Relaxed surfaces of InTaRu2 (Fm-3m)

Miller indices refer to the conventional cell with roughly a = 6.3 Å. A slab's termination, or an adsorbate's site, needn't be the most stable one. Unless it was free, the lattice is the bulk crystal's, which may come from another functional.

A (111) slab (4 In, 8 Ru and 4 Ta atoms), relaxed in r2SCAN+rVV10 with the first 6 atoms held:
16
Lattice="4.4621 0 0 -2.231 3.8643 0 0 0 28.5622" pbc="T T F"
Ta 2.231 1.288 12.004
Ru 0 0 12.915
In 0 2.576 13.826
Ru 2.231 1.288 14.737
Ta 0 0 15.647
Ru 0 2.576 16.558
Ru 0 0 7.564
Ta 0 2.576 8.44
Ru 2.231 1.288 9.227
In 0 0 10.2
Ru 0 2.576 11.094
In 2.231 1.288 17.45
Ru 0 0 18.329
Ta 0 2.576 19.344
Ru 2.231 1.288 20.088
In 0 0 21.155
